Relaxed structures from a DFT study of atomic Al adsorbed on Ir(111) precovered with 11.6 Al per nm²

They can include metastable forms and reference structures, such as a clean host or a free molecule. Learned potentials proposed many of the starting structures, and made any amorphous part.

A slab (Al13Ir96), relaxed in rev-vdW-DF2 with the first 64 atoms held:
109
Lattice="10.9144 0 0 -5.4572 9.4522 0 0 0 27.5" pbc="T T F"
Ir 1.364 0.788 6
Ir 4.093 0.788 6
Ir 6.822 0.788 6
Ir 9.55 0.788 6
Ir 0 3.151 6
Ir 2.729 3.151 6
Ir 5.457 3.151 6
Ir 8.186 3.151 6
Ir -1.364 5.514 6
Ir 1.364 5.514 6
Ir 4.093 5.514 6
Ir 6.822 5.514 6
Ir -2.729 7.877 6
Ir 0 7.877 6
Ir 2.729 7.877 6
Ir 5.457 7.877 6
Ir 0 0 8.228
Ir 2.729 0 8.228
Ir 5.457 0 8.228
Ir 8.186 0 8.228
Ir -1.364 2.363 8.228
Ir 1.364 2.363 8.228
Ir 4.093 2.363 8.228
Ir 6.822 2.363 8.228
Ir -2.729 4.726 8.228
Ir 0 4.726 8.228
Ir 2.729 4.726 8.228
Ir 5.457 4.726 8.228
Ir -4.093 7.089 8.228
Ir -1.364 7.089 8.228
Ir 1.364 7.089 8.228
Ir 4.093 7.089 8.228
Ir 0 1.575 10.456
Ir 2.729 1.575 10.456
Ir 5.457 1.575 10.456
Ir 8.186 1.575 10.456
Ir -1.364 3.938 10.456
Ir 1.364 3.938 10.456
Ir 4.093 3.938 10.456
Ir 6.822 3.938 10.456
Ir -2.729 6.301 10.456
Ir 0 6.301 10.456
Ir 2.729 6.301 10.456
Ir 5.457 6.301 10.456
Ir -4.093 8.665 10.456
Ir -1.364 8.665 10.456
Ir 1.364 8.665 10.456
Ir 4.093 8.665 10.456
Ir 1.364 0.788 12.684
Ir 4.093 0.788 12.684
Ir 6.822 0.788 12.684
Ir 9.55 0.788 12.684
Ir 0 3.151 12.684
Ir 2.729 3.151 12.684
Ir 5.457 3.151 12.684
Ir 8.186 3.151 12.684
Ir -1.364 5.514 12.684
Ir 1.364 5.514 12.684
Ir 4.093 5.514 12.684
Ir 6.822 5.514 12.684
Ir -2.729 7.877 12.684
Ir 0 7.877 12.684
Ir 2.729 7.877 12.684
Ir 5.457 7.877 12.684
Ir 0.002 0 14.876
Ir 2.732 0.003 14.907
Ir 5.451 0.006 14.886
Ir -1.363 2.368 14.874
Ir 1.372 2.369 14.889
Ir 4.092 2.364 14.908
Ir 6.813 2.365 14.886
Ir -0.002 4.727 14.9
Ir 2.728 4.716 14.889
Ir 5.457 4.721 14.907
Ir 8.184 4.726 14.905
Ir -4.093 7.089 14.898
Ir -1.365 7.091 14.905
Ir 1.361 7.085 14.874
Ir 4.094 7.087 14.876
Ir 2.733 9.449 14.887
Ir -0.017 1.557 17.096
Ir 8.221 1.564 17.1
Ir -1.354 3.922 17.134
Ir 0.019 6.301 17.134
Ir 2.736 6.325 17.096
Ir 5.447 6.315 17.128
Ir 1.391 8.64 17.101
Ir -4.11 8.666 17.128
Ir 2.719 1.565 17.203
Ir 5.493 1.555 17.186
Ir 1.365 3.938 17.229
Ir 6.837 3.92 17.2
Ir 4.097 3.951 17.203
Ir -2.726 6.3 17.18
Ir -1.341 8.66 17.2
Ir 4.104 8.658 17.2
Al 9.569 0.861 19.176
Al 7.034 2.244 19.214
Al 1.147 2.256 19.211
Al 4.127 2.343 19.225
Al -2.683 4.692 19.214
Al -0.028 4.742 19.209
Al 5.471 4.796 19.23
Al 2.712 4.968 19.211
Al -1.312 7.066 19.214
Al 6.675 7.173 19.18
Al 2.674 7.824 19.176
Al 0.209 9.328 19.214
Al -2.783 9.405 19.23

A slab (Al13Ir96), relaxed in rev-vdW-DF2 with the first 64 atoms held:
109
Lattice="10.9144 0 0 -5.4572 9.4522 0 0 0 27.5" pbc="T T F"
Ir 1.364 0.788 6
Ir 4.093 0.788 6
Ir 6.822 0.788 6
Ir 9.55 0.788 6
Ir 0 3.151 6
Ir 2.729 3.151 6
Ir 5.457 3.151 6
Ir 8.186 3.151 6
Ir -1.364 5.514 6
Ir 1.364 5.514 6
Ir 4.093 5.514 6
Ir 6.822 5.514 6
Ir -2.729 7.877 6
Ir 0 7.877 6
Ir 2.729 7.877 6
Ir 5.457 7.877 6
Ir 0 0 8.228
Ir 2.729 0 8.228
Ir 5.457 0 8.228
Ir 8.186 0 8.228
Ir -1.364 2.363 8.228
Ir 1.364 2.363 8.228
Ir 4.093 2.363 8.228
Ir 6.822 2.363 8.228
Ir -2.729 4.726 8.228
Ir 0 4.726 8.228
Ir 2.729 4.726 8.228
Ir 5.457 4.726 8.228
Ir -4.093 7.089 8.228
Ir -1.364 7.089 8.228
Ir 1.364 7.089 8.228
Ir 4.093 7.089 8.228
Ir 0 1.575 10.456
Ir 2.729 1.575 10.456
Ir 5.457 1.575 10.456
Ir 8.186 1.575 10.456
Ir -1.364 3.938 10.456
Ir 1.364 3.938 10.456
Ir 4.093 3.938 10.456
Ir 6.822 3.938 10.456
Ir -2.729 6.301 10.456
Ir 0 6.301 10.456
Ir 2.729 6.301 10.456
Ir 5.457 6.301 10.456
Ir -4.093 8.665 10.456
Ir -1.364 8.665 10.456
Ir 1.364 8.665 10.456
Ir 4.093 8.665 10.456
Ir 1.364 0.788 12.684
Ir 4.093 0.788 12.684
Ir 6.822 0.788 12.684
Ir 9.55 0.788 12.684
Ir 0 3.151 12.684
Ir 2.729 3.151 12.684
Ir 5.457 3.151 12.684
Ir 8.186 3.151 12.684
Ir -1.364 5.514 12.684
Ir 1.364 5.514 12.684
Ir 4.093 5.514 12.684
Ir 6.822 5.514 12.684
Ir -2.729 7.877 12.684
Ir 0 7.877 12.684
Ir 2.729 7.877 12.684
Ir 5.457 7.877 12.684
Ir 0.008 0.006 14.89
Ir 2.727 0.001 14.909
Ir 5.449 0.002 14.886
Ir 8.188 0.005 14.874
Ir -1.366 2.364 14.901
Ir 1.363 2.353 14.89
Ir 4.092 2.358 14.908
Ir 6.819 2.363 14.906
Ir -2.729 4.728 14.906
Ir -0.003 4.722 14.874
Ir 2.73 4.724 14.876
Ir 5.457 4.726 14.898
Ir -4.089 7.092 14.908
Ir -1.37 7.095 14.886
Ir 1.369 7.086 14.887
Ir 4.095 7.089 14.876
Ir 8.196 1.559 17.135
Ir -1.345 3.938 17.135
Ir 1.372 3.962 17.096
Ir 4.083 3.952 17.129
Ir 0.027 6.277 17.101
Ir 5.44 6.303 17.129
Ir 4.076 8.646 17.095
Ir 1.4 8.653 17.101
Ir 0 1.575 17.232
Ir 2.733 1.588 17.205
Ir 5.473 1.557 17.201
Ir 6.825 3.937 17.181
Ir -2.705 6.297 17.201
Ir 2.74 6.295 17.201
Ir -1.328 8.644 17.188
Ir -4.102 8.655 17.205
Al 6.867 2.329 19.215
Al 4.107 2.433 19.232
Al 9.522 2.379 19.211
Al 1.348 2.606 19.212
Al -2.676 4.703 19.215
Al 5.311 4.811 19.18
Al 1.31 5.46 19.177
Al -1.156 6.965 19.215
Al 6.768 7.042 19.232
Al 2.748 7.95 19.177
Al 0.212 9.334 19.215
Al 5.239 9.345 19.212
Al -2.692 9.431 19.226

A slab (Al13Ir96), relaxed in rev-vdW-DF2 with the first 64 atoms held:
109
Lattice="10.9144 0 0 -5.4572 9.4522 0 0 0 27.5" pbc="T T F"
Ir 1.364 0.788 6
Ir 4.093 0.788 6
Ir 6.822 0.788 6
Ir 9.55 0.788 6
Ir 0 3.151 6
Ir 2.729 3.151 6
Ir 5.457 3.151 6
Ir 8.186 3.151 6
Ir -1.364 5.514 6
Ir 1.364 5.514 6
Ir 4.093 5.514 6
Ir 6.822 5.514 6
Ir -2.729 7.877 6
Ir 0 7.877 6
Ir 2.729 7.877 6
Ir 5.457 7.877 6
Ir 0 0 8.228
Ir 2.729 0 8.228
Ir 5.457 0 8.228
Ir 8.186 0 8.228
Ir -1.364 2.363 8.228
Ir 1.364 2.363 8.228
Ir 4.093 2.363 8.228
Ir 6.822 2.363 8.228
Ir -2.729 4.726 8.228
Ir 0 4.726 8.228
Ir 2.729 4.726 8.228
Ir 5.457 4.726 8.228
Ir -4.093 7.089 8.228
Ir -1.364 7.089 8.228
Ir 1.364 7.089 8.228
Ir 4.093 7.089 8.228
Ir 0 1.575 10.456
Ir 2.729 1.575 10.456
Ir 5.457 1.575 10.456
Ir 8.186 1.575 10.456
Ir -1.364 3.938 10.456
Ir 1.364 3.938 10.456
Ir 4.093 3.938 10.456
Ir 6.822 3.938 10.456
Ir -2.729 6.301 10.456
Ir 0 6.301 10.456
Ir 2.729 6.301 10.456
Ir 5.457 6.301 10.456
Ir -4.093 8.665 10.456
Ir -1.364 8.665 10.456
Ir 1.364 8.665 10.456
Ir 4.093 8.665 10.456
Ir 1.364 0.788 12.684
Ir 4.093 0.788 12.684
Ir 6.822 0.788 12.684
Ir 9.55 0.788 12.684
Ir 0 3.151 12.684
Ir 2.729 3.151 12.684
Ir 5.457 3.151 12.684
Ir 8.186 3.151 12.684
Ir -1.364 5.514 12.684
Ir 1.364 5.514 12.684
Ir 4.093 5.514 12.684
Ir 6.822 5.514 12.684
Ir -2.729 7.877 12.684
Ir 0 7.877 12.684
Ir 2.729 7.877 12.684
Ir 5.457 7.877 12.684
Ir 5.454 0 14.906
Ir 8.183 0.001 14.901
Ir 1.365 2.362 14.875
Ir 4.092 2.364 14.898
Ir 6.82 2.366 14.906
Ir 9.546 2.36 14.874
Ir 0.004 4.724 14.887
Ir 2.73 4.726 14.875
Ir 5.46 4.73 14.907
Ir 8.179 4.733 14.886
Ir -1.374 7.092 14.886
Ir 1.365 7.094 14.874
Ir 4.1 7.096 14.889
Ir 6.82 7.09 14.908
Ir -2.73 9.448 14.907
Ir 5.455 9.443 14.889
Ir 0.006 1.6 17.094
Ir 2.717 1.59 17.127
Ir 8.203 1.576 17.135
Ir -1.339 3.915 17.1
Ir 4.074 3.941 17.128
Ir 0.033 6.291 17.1
Ir 2.71 6.284 17.094
Ir 1.373 8.649 17.134
Ir 5.459 1.575 17.18
Ir 1.373 3.933 17.199
Ir 6.843 3.935 17.201
Ir -2.695 6.282 17.186
Ir 5.446 6.293 17.202
Ir -1.351 8.647 17.2
Ir -4.091 8.678 17.203
Ir 4.091 8.665 17.23
Al 8.156 0.017 19.211
Al 2.74 0.072 19.23
Al -0.018 0.245 19.211
Al 6.873 2.341 19.215
Al 3.945 2.448 19.18
Al -0.056 3.098 19.176
Al -2.521 4.602 19.214
Al 5.4 4.68 19.23
Al 1.381 5.587 19.176
Al -1.154 6.971 19.214
Al 3.873 6.982 19.211
Al -4.06 7.07 19.225
Al 0.044 9.418 19.214

A slab (Al12Ir96), relaxed in rev-vdW-DF2 with the first 64 atoms held:
108
Lattice="10.9144 0 0 -5.4572 9.4522 0 0 0 27.5" pbc="T T F"
Ir 1.364 0.788 6
Ir 4.093 0.788 6
Ir 6.822 0.788 6
Ir 9.55 0.788 6
Ir 0 3.151 6
Ir 2.729 3.151 6
Ir 5.457 3.151 6
Ir 8.186 3.151 6
Ir -1.364 5.514 6
Ir 1.364 5.514 6
Ir 4.093 5.514 6
Ir 6.822 5.514 6
Ir -2.729 7.877 6
Ir 0 7.877 6
Ir 2.729 7.877 6
Ir 5.457 7.877 6
Ir 0 0 8.228
Ir 2.729 0 8.228
Ir 5.457 0 8.228
Ir 8.186 0 8.228
Ir -1.364 2.363 8.228
Ir 1.364 2.363 8.228
Ir 4.093 2.363 8.228
Ir 6.822 2.363 8.228
Ir -2.729 4.726 8.228
Ir 0 4.726 8.228
Ir 2.729 4.726 8.228
Ir 5.457 4.726 8.228
Ir -4.093 7.089 8.228
Ir -1.364 7.089 8.228
Ir 1.364 7.089 8.228
Ir 4.093 7.089 8.228
Ir 0 1.575 10.456
Ir 2.729 1.575 10.456
Ir 5.457 1.575 10.456
Ir 8.186 1.575 10.456
Ir -1.364 3.938 10.456
Ir 1.364 3.938 10.456
Ir 4.093 3.938 10.456
Ir 6.822 3.938 10.456
Ir -2.729 6.301 10.456
Ir 0 6.301 10.456
Ir 2.729 6.301 10.456
Ir 5.457 6.301 10.456
Ir -4.093 8.665 10.456
Ir -1.364 8.665 10.456
Ir 1.364 8.665 10.456
Ir 4.093 8.665 10.456
Ir 1.364 0.788 12.684
Ir 4.093 0.788 12.684
Ir 6.822 0.788 12.684
Ir 9.55 0.788 12.684
Ir 0 3.151 12.684
Ir 2.729 3.151 12.684
Ir 5.457 3.151 12.684
Ir 8.186 3.151 12.684
Ir -1.364 5.514 12.684
Ir 1.364 5.514 12.684
Ir 4.093 5.514 12.684
Ir 6.822 5.514 12.684
Ir -2.729 7.877 12.684
Ir 0 7.877 12.684
Ir 2.729 7.877 12.684
Ir 5.457 7.877 12.684
Ir 0.004 0.003 14.878
Ir 5.449 0.004 14.888
Ir -1.365 2.363 14.897
Ir 1.364 2.357 14.891
Ir 4.093 2.358 14.909
Ir 6.819 2.361 14.909
Ir -2.729 4.725 14.907
Ir -0.003 4.723 14.88
Ir 2.735 4.721 14.87
Ir 5.459 4.725 14.899
Ir -4.09 7.09 14.903
Ir -1.371 7.094 14.891
Ir 1.368 7.087 14.888
Ir 4.091 7.1 14.889
Ir 2.738 9.447 14.89
Ir -2.726 9.451 14.908
Ir 8.203 1.546 17.14
Ir -1.345 3.929 17.139
Ir 1.371 3.962 17.104
Ir 4.083 3.955 17.125
Ir 0.016 6.277 17.104
Ir 5.434 6.314 17.135
Ir 1.393 8.65 17.098
Ir -4.121 8.669 17.128
Ir 0.005 1.554 17.154
Ir 2.714 1.583 17.22
Ir 5.47 1.558 17.193
Ir 6.824 3.935 17.178
Ir -2.717 6.297 17.195
Ir 2.726 6.294 17.163
Ir -1.341 8.644 17.192
Ir 4.103 8.659 17.16
Al 9.556 2.217 19.172
Al 6.882 2.318 19.21
Al 4.079 2.438 19.218
Al 1.261 2.579 19.196
Al -2.651 4.686 19.201
Al 5.327 4.822 19.18
Al 1.311 5.465 19.166
Al -1.191 6.954 19.21
Al 6.642 7.176 19.188
Al 2.755 7.929 19.151
Al 0.183 9.323 19.203
Al -2.797 9.408 19.199
